Relaxed crystal structures

CuV5O12 (C2), relaxed in r2SCAN+U:
{"group": "C2", "cell": {"a": 9.858, "b": 8.831, "c": 5.806, "beta": 109.63}, "sites": [["Cu", "2a", 0, 0.9966, 0], ["V", "2b", 0, 0.8258, 0.5], ["V", "4c", 0.1978, 0.4965, 0.4838], ["V", "4c", 0.2063, 0.3143, 0.9979], ["O", "4c", 0.1119, 0.8308, 0.8728], ["O", "4c", 0.121, 0.9877, 0.4283], ["O", "4c", 0.1305, 0.4122, 0.1954], ["O", "4c", 0.1357, 0.6752, 0.4658], ["O", "4c", 0.1457, 0.3914, 0.6949], ["O", "4c", 0.1551, 0.1371, 0.987]]}

TbVO3 (Pnma), relaxed in r2SCAN+U:
{"group": "Pnma", "cell": {"a": 5.621, "b": 7.559, "c": 5.311}, "sites": [["Tb", "4c", 0.0698, 0.25, 0.4774], ["V", "4a", 0, 0, 0], ["O", "4c", 0.464, 0.25, 0.6109], ["O", "8d", 0.203, 0.5565, 0.687]]}

Ca2V2O7 (C2/m), relaxed in r2SCAN+U:
{"group": "C2/m", "cell": {"a": 7.218, "b": 9.261, "c": 4.956, "beta": 102.29}, "sites": [["Ca", "4g", 0, 0.3054, 0], ["V", "4i", 0.2252, 0, 0.4105], ["O", "2c", 0, 0, 0.5], ["O", "4i", 0.3867, 0, 0.7122], ["O", "8j", 0.2408, 0.1505, 0.2226]]}
